Relaxed structures from a DFT study of the Σ13 (510)[001] symmetric tilt grain boundary in fcc Ag

They can include metastable forms and reference structures, such as a clean host or a free molecule. Learned potentials proposed many of the starting structures, and made any amorphous part.

One form of the boundary (Ag130), relaxed in r2SCAN:
130
Lattice="8.2101 0 0 0 10.4659 0 0 0 26.7558" pbc="T T T"
Ag 1.04 5.309 0.184
Ag 5.12 5.306 0.198
Ag 3.082 3.257 0.636
Ag 7.183 3.251 0.654
Ag 1.027 1.243 1.065
Ag 5.133 1.246 1.06
Ag 3.068 9.748 1.431
Ag 7.197 9.748 1.416
Ag 1.02 7.776 1.801
Ag 5.141 7.774 1.766
Ag 7.2 5.744 2.141
Ag 3.065 5.743 2.159
Ag 1.031 3.638 2.589
Ag 5.129 3.632 2.601
Ag 3.068 1.597 3.146
Ag 7.197 1.595 3.15
Ag 5.133 10.13 3.487
Ag 1.027 10.203 3.599
Ag 3.063 8.223 3.812
Ag 7.201 8.227 3.811
Ag 1.025 6.104 4.149
Ag 5.136 6.148 4.061
Ag 7.206 4.042 4.445
Ag 3.06 4.038 4.454
Ag 5.13 1.873 5.186
Ag 1.03 2.145 5.349
Ag 3.018 0.149 5.862
Ag 7.245 0.151 5.862
Ag 1.026 8.519 5.877
Ag 5.132 8.601 5.852
Ag 3.121 6.467 5.963
Ag 7.143 6.469 5.965
Ag 5.138 4.309 6.308
Ag 2.491 3.989 7.123
Ag 7.788 3.985 7.11
Ag 1.027 6.365 7.762
Ag 5.13 6.521 7.857
Ag 3.058 8.507 7.945
Ag 7.203 8.507 7.946
Ag 5.13 0.026 8.007
Ag 1.025 0.053 8.038
Ag 3.102 1.839 8.647
Ag 7.157 1.843 8.64
Ag 5.126 3.894 9.075
Ag 1.026 3.893 9.406
Ag 3.069 5.959 9.62
Ag 7.191 5.958 9.618
Ag 1.024 8.064 9.986
Ag 5.131 8.112 10.041
Ag 3.072 10.019 10.318
Ag 7.188 10.022 10.317
Ag 1.024 1.462 10.706
Ag 5.13 1.486 10.669
Ag 3.142 3.508 11.164
Ag 7.116 3.508 11.156
Ag 1.027 5.612 11.635
Ag 5.128 5.583 11.564
Ag 3.079 7.616 12.004
Ag 7.181 7.616 12.005
Ag 1.023 9.597 12.395
Ag 5.132 9.623 12.412
Ag 3.078 1.114 12.751
Ag 7.182 1.121 12.753
Ag 1.021 3.123 13.112
Ag 5.134 3.109 13.163
Ag 3.09 5.159 13.575
Ag 7.17 5.157 13.562
Ag 1.028 7.215 14.032
Ag 5.128 7.209 14.014
Ag 3.077 9.22 14.438
Ag 7.184 9.222 14.443
Ag 1.013 0.718 14.794
Ag 5.143 0.718 14.809
Ag 3.069 2.692 15.144
Ag 7.19 2.69 15.179
Ag 1.01 4.722 15.519
Ag 5.145 4.723 15.537
Ag 3.081 6.833 15.979
Ag 7.179 6.828 15.966
Ag 1.013 8.871 16.528
Ag 5.142 8.869 16.524
Ag 3.077 0.336 16.865
Ag 7.183 0.263 16.976
Ag 1.009 2.239 17.189
Ag 5.147 2.243 17.19
Ag 3.074 4.318 17.439
Ag 7.186 4.362 17.526
Ag 1.004 6.424 17.822
Ag 5.15 6.428 17.832
Ag 3.08 8.593 18.564
Ag 7.181 8.321 18.727
Ag 3.078 1.865 19.23
Ag 0.965 10.315 19.24
Ag 5.192 10.317 19.239
Ag 7.184 1.947 19.255
Ag 1.067 3.997 19.343
Ag 5.089 3.999 19.34
Ag 3.072 6.157 19.686
Ag 0.422 6.481 20.488
Ag 5.719 6.477 20.5
Ag 7.183 4.101 21.14
Ag 3.08 3.945 21.235
Ag 1.007 1.959 21.324
Ag 5.152 1.959 21.323
Ag 3.08 10.44 21.385
Ag 7.185 10.413 21.416
Ag 1.054 8.623 22.018
Ag 5.108 8.627 22.025
Ag 3.084 6.572 22.453
Ag 7.184 6.572 22.783
Ag 1.019 4.508 22.996
Ag 5.141 4.507 22.998
Ag 3.079 2.354 23.419
Ag 7.186 2.402 23.364
Ag 1.022 0.444 23.695
Ag 5.139 0.447 23.696
Ag 3.08 8.98 24.047
Ag 7.186 9.004 24.083
Ag 1.095 6.958 24.534
Ag 5.068 6.958 24.542
Ag 3.082 4.882 24.942
Ag 7.183 4.854 25.012
Ag 5.131 2.85 25.382
Ag 1.029 2.85 25.383
Ag 3.078 0.843 25.79
Ag 7.187 0.869 25.773
Ag 1.028 9.345 26.131
Ag 5.132 9.352 26.129
Ag 7.189 7.342 26.49
Ag 3.076 7.357 26.54

One form of the boundary (Ag68), relaxed in r2SCAN:
68
Lattice="4.1051 0 0 0 10.4659 0 0 0 27.9696" pbc="T T T"
Ag 1.026 5.003 0.278
Ag 3.079 2.992 0.718
Ag 1.026 0.995 1.1
Ag 3.079 9.471 1.442
Ag 1.026 7.474 1.824
Ag 3.079 5.463 2.264
Ag 1.026 3.415 2.699
Ag 3.079 1.354 3.128
Ag 1.026 9.82 3.52
Ag 3.079 7.902 3.875
Ag 1.026 5.923 4.249
Ag 3.079 3.837 4.626
Ag 1.026 1.697 5.081
Ag 3.079 10.169 5.652
Ag 1.026 8.364 6.088
Ag 3.079 6.384 6.227
Ag 1.026 4.18 6.502
Ag 3.079 2.092 6.929
Ag 1.026 0.326 8.264
Ag 3.079 4.529 8.264
Ag 1.026 6.57 8.264
Ag 3.079 8.71 8.264
Ag 3.079 2.092 9.598
Ag 1.026 4.18 10.025
Ag 3.079 6.384 10.3
Ag 1.026 8.364 10.439
Ag 3.079 10.169 10.875
Ag 1.026 1.697 11.446
Ag 3.079 3.837 11.901
Ag 1.026 5.923 12.278
Ag 3.079 7.902 12.652
Ag 1.026 9.82 13.007
Ag 3.079 1.354 13.399
Ag 1.026 3.415 13.828
Ag 3.079 5.463 14.263
Ag 1.026 7.474 14.703
Ag 3.079 9.471 15.085
Ag 1.026 0.995 15.427
Ag 3.079 2.992 15.809
Ag 1.026 5.003 16.249
Ag 3.079 7.051 16.684
Ag 1.026 9.112 17.113
Ag 3.079 0.646 17.505
Ag 1.026 2.564 17.86
Ag 3.079 4.543 18.234
Ag 1.026 6.628 18.611
Ag 3.079 8.769 19.066
Ag 1.026 0.297 19.637
Ag 3.079 2.102 20.073
Ag 1.026 4.082 20.212
Ag 3.079 6.286 20.487
Ag 1.026 8.374 20.914
Ag 1.026 1.756 22.248
Ag 3.079 3.895 22.248
Ag 1.026 5.937 22.248
Ag 3.079 10.139 22.248
Ag 1.026 8.374 23.583
Ag 3.079 6.286 24.009
Ag 1.026 4.082 24.285
Ag 3.079 2.102 24.424
Ag 1.026 0.297 24.86
Ag 3.079 8.769 25.431
Ag 1.026 6.628 25.886
Ag 3.079 4.543 26.263
Ag 1.026 2.564 26.637
Ag 3.079 0.646 26.992
Ag 1.026 9.112 27.384
Ag 3.079 7.051 27.813

One form of the boundary (Ag128), relaxed in r2SCAN:
128
Lattice="8.2101 0 0 0 10.4659 0 0 0 26.4658" pbc="T T T"
Ag 2.053 9.221 0.188
Ag 6.158 9.226 0.229
Ag 0.008 7.232 0.592
Ag 4.098 7.232 0.592
Ag 6.158 5.217 0.942
Ag 2.053 5.273 0.921
Ag 4.139 3.22 1.331
Ag 8.176 3.22 1.331
Ag 2.053 1.196 1.807
Ag 6.158 1.22 1.754
Ag 0.046 9.657 2.205
Ag 4.059 9.657 2.205
Ag 6.158 7.585 2.601
Ag 2.053 7.627 2.66
Ag 4.14 5.609 2.982
Ag 8.175 5.609 2.982
Ag 2.053 3.666 3.201
Ag 6.158 3.644 3.386
Ag 4.106 1.64 3.828
Ag 8.209 1.64 3.828
Ag 6.158 10.03 4.063
Ag 2.053 10.146 4.338
Ag 4.157 7.953 4.555
Ag 8.158 7.953 4.555
Ag 2.053 5.803 4.995
Ag 4.352 4.32 5.52
Ag 7.963 4.32 5.52
Ag 2.053 2.453 5.585
Ag 6.158 1.981 5.722
Ag 6.158 6.601 5.913
Ag 2.053 8.132 6.303
Ag 4.645 10.028 6.38
Ag 7.67 10.028 6.38
Ag 2.053 0.264 7.226
Ag 0.022 2.289 7.498
Ag 4.083 2.289 7.498
Ag 2.053 4.461 7.59
Ag 6.158 4.37 7.699
Ag 0.083 6.52 7.837
Ag 4.022 6.52 7.837
Ag 6.158 8.439 8.316
Ag 2.053 8.47 8.907
Ag 4.163 10.418 9.109
Ag 8.152 10.418 9.109
Ag 6.158 2.001 9.388
Ag 2.053 2.05 9.45
Ag 0.006 4.082 9.703
Ag 4.099 4.082 9.703
Ag 6.158 6.047 9.995
Ag 2.053 5.99 10.083
Ag 4.207 7.988 10.563
Ag 8.108 7.988 10.563
Ag 6.158 10.049 11.037
Ag 2.053 10.131 11.106
Ag 4.119 1.658 11.42
Ag 8.196 1.658 11.42
Ag 6.158 3.66 11.737
Ag 2.053 3.645 11.795
Ag 4.11 5.622 12.143
Ag 8.205 5.622 12.143
Ag 2.053 7.642 12.504
Ag 6.158 7.615 12.611
Ag 4.12 9.665 13.012
Ag 8.195 9.665 13.012
Ag 6.158 1.245 13.421
Ag 2.053 1.239 13.462
Ag 4.113 3.234 13.825
Ag 8.203 3.234 13.825
Ag 2.053 5.249 14.175
Ag 6.158 5.193 14.154
Ag 0.034 7.246 14.564
Ag 4.071 7.246 14.564
Ag 2.053 9.246 14.987
Ag 6.158 9.269 15.04
Ag 4.151 0.809 15.438
Ag 8.164 0.809 15.438
Ag 2.053 2.88 15.834
Ag 6.158 2.838 15.893
Ag 0.035 4.857 16.215
Ag 4.07 4.857 16.215
Ag 6.158 6.799 16.434
Ag 2.053 6.822 16.619
Ag 0.001 8.826 17.061
Ag 4.104 8.826 17.061
Ag 2.053 0.436 17.296
Ag 6.158 0.32 17.57
Ag 0.052 2.513 17.788
Ag 4.053 2.513 17.788
Ag 6.158 4.663 18.228
Ag 0.247 6.145 18.753
Ag 3.858 6.145 18.753
Ag 6.158 8.013 18.818
Ag 2.053 8.485 18.955
Ag 2.053 3.865 19.146
Ag 6.158 2.334 19.536
Ag 0.54 0.437 19.613
Ag 3.565 0.437 19.613
Ag 6.158 10.202 20.459
Ag 4.127 8.176 20.731
Ag 8.188 8.176 20.731
Ag 6.158 6.005 20.823
Ag 2.053 6.096 20.932
Ag 4.188 3.946 21.07
Ag 8.127 3.946 21.07
Ag 2.053 2.027 21.549
Ag 6.158 1.996 22.14
Ag 0.058 0.048 22.342
Ag 4.047 0.048 22.342
Ag 2.053 8.465 22.621
Ag 6.158 8.415 22.683
Ag 4.111 6.384 22.936
Ag 8.204 6.384 22.936
Ag 2.053 4.419 23.228
Ag 6.158 4.476 23.316
Ag 0.102 2.478 23.795
Ag 4.003 2.478 23.795
Ag 6.158 0.335 24.339
Ag 2.053 0.416 24.27
Ag 0.014 8.808 24.653
Ag 4.091 8.808 24.653
Ag 2.053 6.805 24.97
Ag 6.158 6.821 25.028
Ag 0.005 4.843 25.376
Ag 4.1 4.843 25.376
Ag 6.158 2.823 25.737
Ag 2.053 2.851 25.844
Ag 0.015 0.8 26.245
Ag 4.09 0.8 26.245

One form of the boundary (Ag68), relaxed in r2SCAN:
68
Lattice="4.1051 0 0 0 10.4659 0 0 0 28.1715" pbc="T T T"
Ag 2.053 5.985 0.172
Ag 0 3.99 0.619
Ag 2.053 2.039 0.97
Ag 0 0.053 1.291
Ag 2.053 8.467 1.617
Ag 0 6.382 2.141
Ag 2.053 4.396 2.72
Ag 0 2.429 3.074
Ag 2.053 0.375 3.304
Ag 0 8.815 3.578
Ag 2.053 7.007 4.044
Ag 0 4.851 4.701
Ag 0 0.526 5.166
Ag 2.053 2.704 5.244
Ag 0 7.937 6.29
Ag 2.053 5.759 6.368
Ag 2.053 10.084 6.833
Ag 0 1.774 7.49
Ag 2.053 3.582 7.957
Ag 0 5.608 8.23
Ag 2.053 7.662 8.461
Ag 0 9.629 8.815
Ag 2.053 1.149 9.393
Ag 0 3.234 9.917
Ag 2.053 5.286 10.244
Ag 0 7.272 10.564
Ag 2.053 9.223 10.915
Ag 0 0.752 11.363
Ag 2.053 2.82 11.84
Ag 0 4.88 12.262
Ag 2.053 6.87 12.633
Ag 0 8.829 12.987
Ag 2.053 0.353 13.358
Ag 0 2.413 13.78
Ag 2.053 4.481 14.257
Ag 0 6.476 14.705
Ag 2.053 8.426 15.056
Ag 0 10.413 15.377
Ag 2.053 1.999 15.703
Ag 0 4.084 16.227
Ag 2.053 6.07 16.805
Ag 0 8.037 17.159
Ag 2.053 10.091 17.39
Ag 0 1.651 17.663
Ag 2.053 3.458 18.13
Ag 0 5.615 18.787
Ag 2.053 7.762 19.33
Ag 0 9.94 19.252
Ag 0 2.529 20.376
Ag 2.053 4.707 20.454
Ag 2.053 0.382 20.919
Ag 0 8.691 21.576
Ag 2.053 6.884 22.042
Ag 0 4.858 22.316
Ag 2.053 2.804 22.546
Ag 0 0.837 22.901
Ag 2.053 9.317 23.479
Ag 0 7.232 24.003
Ag 2.053 5.18 24.329
Ag 0 3.194 24.65
Ag 2.053 1.243 25.001
Ag 0 9.714 25.448
Ag 2.053 7.646 25.926
Ag 0 5.586 26.348
Ag 2.053 3.596 26.719
Ag 0 1.637 27.073
Ag 2.053 10.113 27.444
Ag 0 8.053 27.866

One form of the boundary (Ag62), relaxed in r2SCAN:
62
Lattice="4.1051 0 0 0 10.4659 0 0 0 25.7742" pbc="T T T"
Ag 3.079 8.265 0.083
Ag 1.026 6.295 0.628
Ag 3.079 4.22 1.131
Ag 1.026 2.156 1.476
Ag 3.079 0.143 1.836
Ag 1.026 8.646 2.213
Ag 3.079 6.671 2.632
Ag 1.026 4.655 3.064
Ag 3.079 2.608 3.455
Ag 1.026 0.557 3.85
Ag 3.079 9.003 4.285
Ag 1.026 7.028 4.706
Ag 3.079 5.069 5.083
Ag 1.026 3.059 5.437
Ag 3.079 0.995 5.777
Ag 1.026 9.379 6.285
Ag 3.079 7.41 6.841
Ag 1.026 5.457 7.183
Ag 3.079 3.396 7.425
Ag 1.026 1.353 7.725
Ag 3.079 10.007 8.183
Ag 1.026 7.859 8.855
Ag 1.026 3.55 9.281
Ag 3.079 5.719 9.365
Ag 1.026 0.51 10.443
Ag 3.079 8.811 10.525
Ag 3.079 2.645 10.964
Ag 1.026 4.795 11.604
Ag 3.079 6.607 12.069
Ag 1.026 8.65 12.379
Ag 3.079 0.245 12.627
Ag 1.026 2.201 12.97
Ag 3.079 4.171 13.515
Ag 1.026 6.246 14.018
Ag 3.079 8.31 14.363
Ag 1.026 10.323 14.723
Ag 3.079 1.819 15.1
Ag 1.026 3.795 15.52
Ag 3.079 5.811 15.951
Ag 1.026 7.858 16.343
Ag 3.079 9.909 16.737
Ag 1.026 1.462 17.172
Ag 3.079 3.438 17.593
Ag 1.026 5.397 17.97
Ag 3.079 7.407 18.324
Ag 1.026 9.471 18.664
Ag 3.079 1.087 19.172
Ag 1.026 3.056 19.728
Ag 3.079 5.009 20.071
Ag 1.026 7.07 20.312
Ag 3.079 9.113 20.612
Ag 1.026 0.459 21.07
Ag 3.079 2.606 21.742
Ag 3.079 6.916 22.168
Ag 1.026 4.746 22.252
Ag 3.079 9.955 23.33
Ag 1.026 1.654 23.412
Ag 1.026 7.821 23.851
Ag 3.079 5.671 24.491
Ag 1.026 3.859 24.956
Ag 3.079 1.816 25.266
Ag 1.026 10.221 25.514

One form of the boundary (Ag128), relaxed in r2SCAN:
128
Lattice="8.2101 0 0 0 10.4659 0 0 0 26.4659" pbc="T T T"
Ag 6.158 6.452 0.298
Ag 2.053 6.429 0.351
Ag 0.046 4.424 0.748
Ag 4.059 4.424 0.748
Ag 6.158 2.352 1.144
Ag 2.053 2.394 1.203
Ag 4.14 0.376 1.525
Ag 8.175 0.376 1.525
Ag 2.053 8.899 1.744
Ag 6.158 8.876 1.929
Ag 4.106 6.872 2.371
Ag 8.209 6.872 2.371
Ag 6.158 4.797 2.606
Ag 2.053 4.913 2.881
Ag 4.157 2.72 3.098
Ag 8.158 2.72 3.098
Ag 2.053 0.57 3.538
Ag 2.053 7.687 4.128
Ag 4.353 9.554 4.063
Ag 7.962 9.554 4.063
Ag 6.158 7.214 4.266
Ag 6.158 1.368 4.457
Ag 2.053 2.899 4.846
Ag 4.645 4.795 4.923
Ag 7.67 4.795 4.923
Ag 2.053 5.497 5.769
Ag 0.022 7.523 6.042
Ag 4.083 7.523 6.042
Ag 2.053 9.694 6.134
Ag 6.158 9.603 6.243
Ag 0.083 1.287 6.381
Ag 4.022 1.287 6.381
Ag 6.158 3.206 6.86
Ag 2.053 3.237 7.45
Ag 4.163 5.185 7.652
Ag 8.152 5.185 7.652
Ag 6.158 7.234 7.931
Ag 2.053 7.284 7.993
Ag 0.006 9.315 8.246
Ag 4.099 9.315 8.246
Ag 6.158 0.814 8.539
Ag 2.053 0.757 8.626
Ag 4.207 2.755 9.106
Ag 8.108 2.755 9.106
Ag 6.158 4.817 9.581
Ag 2.053 4.899 9.65
Ag 4.119 6.891 9.964
Ag 8.196 6.891 9.964
Ag 2.053 8.878 10.338
Ag 6.158 8.893 10.28
Ag 4.11 0.39 10.686
Ag 8.205 0.39 10.686
Ag 2.053 2.41 11.048
Ag 6.158 2.382 11.155
Ag 4.12 4.433 11.556
Ag 8.195 4.433 11.556
Ag 2.053 6.473 12.005
Ag 6.158 6.478 11.964
Ag 4.113 8.467 12.369
Ag 8.203 8.467 12.369
Ag 2.053 0.016 12.718
Ag 6.158 10.426 12.697
Ag 0.034 2.013 13.108
Ag 4.071 2.013 13.108
Ag 2.053 4.014 13.53
Ag 6.158 4.037 13.584
Ag 4.151 6.042 13.981
Ag 8.164 6.042 13.981
Ag 2.053 8.114 14.377
Ag 6.158 8.071 14.436
Ag 0.035 10.09 14.758
Ag 4.07 10.09 14.758
Ag 6.158 1.567 14.977
Ag 2.053 1.589 15.162
Ag 0.001 3.593 15.604
Ag 4.104 3.593 15.604
Ag 2.053 5.669 15.839
Ag 6.158 5.553 16.114
Ag 0.052 7.746 16.331
Ag 4.053 7.746 16.331
Ag 6.158 9.896 16.771
Ag 0.248 0.912 17.296
Ag 3.857 0.912 17.296
Ag 6.158 2.779 17.361
Ag 2.053 3.252 17.499
Ag 2.053 9.097 17.69
Ag 6.158 7.567 18.079
Ag 0.54 5.671 18.156
Ag 3.565 5.671 18.156
Ag 6.158 4.969 19.002
Ag 4.127 2.943 19.275
Ag 8.188 2.943 19.275
Ag 6.158 0.772 19.367
Ag 2.053 0.862 19.476
Ag 4.188 9.179 19.614
Ag 8.127 9.179 19.614
Ag 2.053 7.26 20.093
Ag 6.158 7.228 20.683
Ag 0.058 5.28 20.885
Ag 4.047 5.28 20.885
Ag 2.053 3.232 21.164
Ag 6.158 3.182 21.226
Ag 4.111 1.151 21.479
Ag 8.204 1.151 21.479
Ag 2.053 9.651 21.772
Ag 6.158 9.709 21.859
Ag 0.102 7.711 22.339
Ag 4.003 7.711 22.339
Ag 2.053 5.649 22.814
Ag 6.158 5.567 22.883
Ag 0.014 3.575 23.197
Ag 4.091 3.575 23.197
Ag 2.053 1.572 23.513
Ag 6.158 1.588 23.571
Ag 0.005 10.076 23.919
Ag 4.1 10.076 23.919
Ag 6.158 8.056 24.28
Ag 2.053 8.084 24.388
Ag 0.015 6.033 24.788
Ag 4.09 6.033 24.788
Ag 2.053 3.988 25.197
Ag 6.158 3.993 25.238
Ag 0.008 1.999 25.602
Ag 4.098 1.999 25.602
Ag 2.053 0.04 25.93
Ag 6.158 10.45 25.951
Ag 4.139 8.453 26.341
Ag 8.176 8.453 26.341

The cleaved cell (Ag130), relaxed in r2SCAN:
130
Lattice="8.2101 0 0 0 10.4659 0 0 0 39.7558" pbc="T T F"
Ag 3.076 4.438 6.892
Ag 7.187 4.438 6.894
Ag 1.027 6.392 7.238
Ag 5.131 6.389 7.242
Ag 3.078 8.366 7.602
Ag 7.185 8.367 7.599
Ag 1.027 10.361 7.969
Ag 5.13 10.363 7.973
Ag 3.078 1.904 8.298
Ag 7.185 1.903 8.297
Ag 1.027 3.888 8.717
Ag 5.13 3.886 8.714
Ag 3.079 5.972 9.213
Ag 7.183 5.973 9.214
Ag 1.025 7.991 9.593
Ag 5.133 7.991 9.592
Ag 3.079 10.001 9.949
Ag 7.184 10.002 9.948
Ag 1.027 1.532 10.331
Ag 5.131 1.533 10.333
Ag 7.184 3.546 10.748
Ag 3.079 3.544 10.756
Ag 1.029 5.564 11.195
Ag 5.128 5.566 11.196
Ag 3.079 7.593 11.612
Ag 7.183 7.591 11.615
Ag 1.024 9.592 11.993
Ag 5.133 9.592 11.993
Ag 3.079 1.113 12.366
Ag 7.184 1.121 12.366
Ag 1.022 3.117 12.756
Ag 5.136 3.115 12.756
Ag 7.184 5.149 13.184
Ag 3.079 5.153 13.199
Ag 1.03 7.196 13.633
Ag 5.128 7.197 13.634
Ag 3.08 9.206 14.046
Ag 7.182 9.208 14.047
Ag 1.014 0.706 14.41
Ag 5.143 0.705 14.41
Ag 3.078 2.686 14.764
Ag 7.185 2.684 14.797
Ag 1.012 4.719 15.146
Ag 5.145 4.717 15.144
Ag 3.078 6.828 15.601
Ag 7.185 6.822 15.581
Ag 1.012 8.863 16.136
Ag 5.145 8.864 16.142
Ag 3.078 0.331 16.481
Ag 7.185 0.26 16.594
Ag 1.011 2.237 16.804
Ag 5.146 2.236 16.805
Ag 3.08 4.315 17.059
Ag 7.182 4.354 17.146
Ag 1 6.422 17.447
Ag 5.158 6.417 17.444
Ag 3.075 8.589 18.178
Ag 7.186 8.323 18.351
Ag 3.076 1.87 18.849
Ag 7.185 1.95 18.876
Ag 0.969 10.327 18.859
Ag 5.187 10.327 18.855
Ag 1.068 3.998 18.955
Ag 5.089 3.995 18.961
Ag 3.08 6.154 19.3
Ag 0.436 6.479 20.117
Ag 5.725 6.479 20.116
Ag 7.185 4.107 20.761
Ag 3.077 3.95 20.859
Ag 1.004 1.965 20.951
Ag 5.152 1.962 20.954
Ag 3.077 10.45 21.02
Ag 7.184 10.419 21.044
Ag 5.104 8.627 21.647
Ag 1.051 8.622 21.656
Ag 3.078 6.572 22.074
Ag 7.185 6.576 22.403
Ag 1.017 4.51 22.613
Ag 5.14 4.511 22.611
Ag 3.079 2.352 23.039
Ag 7.183 2.403 22.986
Ag 1.019 0.44 23.326
Ag 5.139 0.44 23.329
Ag 3.079 8.971 23.688
Ag 7.184 8.995 23.728
Ag 1.091 6.948 24.176
Ag 5.068 6.951 24.173
Ag 3.08 4.886 24.562
Ag 7.183 4.862 24.631
Ag 1.028 2.856 24.988
Ag 5.13 2.859 24.995
Ag 3.083 0.841 25.417
Ag 7.181 0.866 25.4
Ag 1.029 9.332 25.772
Ag 5.13 9.327 25.777
Ag 7.186 7.319 26.141
Ag 3.079 7.33 26.189
Ag 1.038 5.294 26.591
Ag 5.121 5.299 26.59
Ag 3.074 3.281 27.009
Ag 7.191 3.277 27.026
Ag 1.026 1.277 27.413
Ag 5.134 1.275 27.421
Ag 3.081 9.731 27.815
Ag 7.184 9.729 27.799
Ag 1.02 7.717 28.193
Ag 5.141 7.72 28.199
Ag 3.071 5.706 28.617
Ag 7.194 5.709 28.601
Ag 1.028 3.7 29.043
Ag 5.132 3.699 29.027
Ag 3.089 1.693 29.443
Ag 7.177 1.688 29.448
Ag 1.025 10.137 29.82
Ag 5.136 10.15 29.832
Ag 3.069 8.129 30.2
Ag 7.197 8.131 30.203
Ag 5.138 6.11 30.579
Ag 1.024 6.062 30.666
Ag 3.028 4.044 31.093
Ag 7.239 4.046 31.091
Ag 1.028 2.033 31.416
Ag 5.134 2.072 31.476
Ag 3.08 0.053 31.8
Ag 7.187 0.052 31.809
Ag 1.029 8.512 32.178
Ag 5.133 8.545 32.185
Ag 3.101 6.552 32.523
Ag 7.166 6.555 32.531
Ag 5.135 4.574 32.864

The cleaved cell (Ag130), relaxed in r2SCAN:
130
Lattice="8.2101 0 0 0 10.4659 0 0 0 39.7558" pbc="T T F"
Ag 5.131 4.814 6.702
Ag 3.092 6.782 7.025
Ag 7.168 6.782 7.023
Ag 1.025 8.748 7.384
Ag 5.13 8.76 7.36
Ag 3.101 0.273 7.765
Ag 7.158 0.273 7.762
Ag 5.13 2.317 8.095
Ag 3.037 4.296 8.5
Ag 7.223 4.297 8.5
Ag 1.024 6.297 8.893
Ag 5.131 6.368 8.974
Ag 7.205 8.379 9.35
Ag 3.055 8.378 9.351
Ag 1.024 10.435 9.692
Ag 5.131 10.408 9.722
Ag 3.045 1.938 10.078
Ag 7.215 1.938 10.075
Ag 1.025 3.916 10.484
Ag 5.129 3.925 10.52
Ag 3.065 5.946 10.932
Ag 7.195 5.947 10.934
Ag 1.024 7.967 11.346
Ag 5.131 7.971 11.336
Ag 3.074 9.983 11.731
Ag 7.185 9.984 11.732
Ag 1.024 1.52 12.127
Ag 5.13 1.517 12.127
Ag 3.073 3.527 12.525
Ag 7.187 3.528 12.518
Ag 5.127 5.548 12.943
Ag 1.027 5.546 12.958
Ag 3.076 7.566 13.368
Ag 7.182 7.564 13.37
Ag 1.023 9.57 13.764
Ag 5.131 9.566 13.753
Ag 3.076 1.101 14.142
Ag 7.182 1.109 14.143
Ag 1.02 3.11 14.539
Ag 5.133 3.115 14.539
Ag 7.18 5.137 14.948
Ag 3.078 5.139 14.962
Ag 1.027 7.18 15.389
Ag 5.125 7.18 15.381
Ag 3.077 9.189 15.802
Ag 7.182 9.192 15.804
Ag 1.012 0.691 16.183
Ag 5.142 0.691 16.171
Ag 3.077 2.672 16.54
Ag 7.182 2.67 16.573
Ag 1.009 4.708 16.921
Ag 5.144 4.711 16.927
Ag 7.177 6.806 17.347
Ag 3.08 6.813 17.365
Ag 1.009 8.843 17.896
Ag 5.145 8.847 17.903
Ag 3.075 0.311 18.244
Ag 7.184 0.241 18.358
Ag 1.01 2.228 18.571
Ag 5.144 2.22 18.568
Ag 3.076 4.306 18.828
Ag 7.182 4.346 18.919
Ag 0.997 6.409 19.211
Ag 5.153 6.411 19.231
Ag 3.081 8.564 19.941
Ag 7.172 8.307 20.134
Ag 3.072 1.851 20.622
Ag 7.189 1.928 20.646
Ag 0.971 10.302 20.619
Ag 5.183 10.316 20.619
Ag 1.068 3.975 20.742
Ag 5.087 3.967 20.732
Ag 3.058 6.129 21.075
Ag 5.695 6.432 21.915
Ag 0.403 6.461 21.872
Ag 7.183 4.074 22.534
Ag 3.086 3.924 22.636
Ag 1.007 1.939 22.721
Ag 5.155 1.936 22.724
Ag 3.077 10.425 22.783
Ag 7.19 10.387 22.799
Ag 1.058 8.598 23.412
Ag 5.108 8.61 23.41
Ag 3.087 6.55 23.847
Ag 7.191 6.557 24.177
Ag 1.019 4.487 24.39
Ag 5.148 4.48 24.399
Ag 3.08 2.328 24.824
Ag 7.191 2.375 24.77
Ag 1.024 0.416 25.099
Ag 5.143 0.415 25.096
Ag 3.079 8.953 25.451
Ag 7.193 8.978 25.492
Ag 1.096 6.935 25.943
Ag 5.072 6.942 25.934
Ag 3.083 4.867 26.328
Ag 7.19 4.842 26.403
Ag 1.032 2.831 26.779
Ag 5.135 2.826 26.784
Ag 3.087 0.816 27.207
Ag 7.185 0.843 27.191
Ag 1.031 9.325 27.562
Ag 5.137 9.328 27.553
Ag 7.189 7.323 27.917
Ag 3.084 7.337 27.96
Ag 5.123 5.291 28.346
Ag 1.045 5.293 28.359
Ag 3.092 3.264 28.789
Ag 7.181 3.259 28.808
Ag 1.032 1.256 29.222
Ag 5.136 1.259 29.236
Ag 3.073 9.728 29.627
Ag 7.2 9.728 29.612
Ag 1.025 7.731 29.979
Ag 5.144 7.717 29.964
Ag 7.179 5.709 30.336
Ag 3.095 5.707 30.352
Ag 5.134 3.635 30.841
Ag 1.036 3.682 30.752
Ag 3.136 1.614 31.281
Ag 7.138 1.61 31.281
Ag 5.138 10.056 31.601
Ag 1.031 10.104 31.668
Ag 3.086 8.085 31.967
Ag 7.188 8.089 31.968
Ag 1.03 6.128 32.335
Ag 5.14 6.096 32.325
Ag 3.056 4.143 32.696
Ag 7.219 4.14 32.684
Ag 1.033 2.158 33.054
